Relaxed structures from a DFT study of a free-standing (101) film of 3 cation layers cut from non-polar orthorhombic (Pbcn) ZrO2; indexed on a 5.0 × 5.6 × 5.2 Å cell, bare

They can include metastable forms, forms that only their symmetry keeps from distorting, and reference structures, such as a clean host or a free molecule. Many lattices were held, and may come from another functional. Learned potentials proposed many of the starting structures, and made any amorphous part.

A film (12 O and 6 Zr atoms), relaxed in r2SCAN+rVV10:
18
Lattice="5.615 0 0 0 7.2216 0 0 0 19.2" pbc="T T F"
O 0.979 6.548 7.018
O 3.075 3.981 7.643
O 0.281 3.04 7.959
Zr 1.42 4.933 8.146
Zr 0.912 0.953 8.216
O 4.701 0.821 8.975
Zr 4.167 3.205 9.144
O 1.735 6.707 9.38
O 2.203 2.053 9.536
O 5.451 4.947 9.69
O 2.878 4.761 10.087
Zr 3.962 6.569 10.265
O 4.186 2.536 11.168
Zr 1.217 5.518 11.305
Zr 2.381 2.092 11.504
O 5.239 6.61 11.73
O 2.533 7.173 11.735
O 1.438 3.741 12.182

A film (12 O and 6 Zr atoms), relaxed in r2SCAN+rVV10:
18
Lattice="5.615 0 0 0 7.2216 0 0 0 19.1" pbc="T T F"
O 2.631 5.984 7.006
O 1.156 2.345 7.144
O 0.12 5.697 7.483
Zr 1.446 0.333 7.698
Zr 1.597 4.25 7.829
O 3.588 3.913 8.348
O 3.209 0.903 8.517
Zr 4.09 6.147 8.64
O 0.015 0.559 9.111
Zr 4.503 2.363 9.263
O 1.991 5.925 9.432
O 0.766 3.315 9.61
O 4.682 5.745 10.503
O 3.619 2.568 10.966
Zr 0.846 6.348 11.031
Zr 1.708 2.901 11.348
O 1.061 1.058 11.739
O 1.37 4.711 12.094

A film (12 O and 6 Zr atoms), relaxed in r2SCAN+rVV10:
18
Lattice="5.615 0 0 0 7.2216 0 0 0 19.1" pbc="T T F"
O 1.196 0.189 7.018
O 2.916 3.114 7.118
O 0.278 4.159 7.516
Zr 1.423 2.048 7.811
Zr 1.519 5.685 7.971
O 3.583 5.842 8.221
Zr 4.149 3.763 8.609
O 5.167 1.901 8.741
O 2.501 1.134 9.265
Zr 4.353 0.152 9.35
O 2.095 3.978 9.469
O 0.642 6.509 9.614
O 4.843 4.065 10.475
O 3.794 0.004 11.189
Zr 1.82 0.231 11.212
Zr 1.035 3.96 11.173
O 1.274 2.038 11.809
O 1.44 5.687 12.082
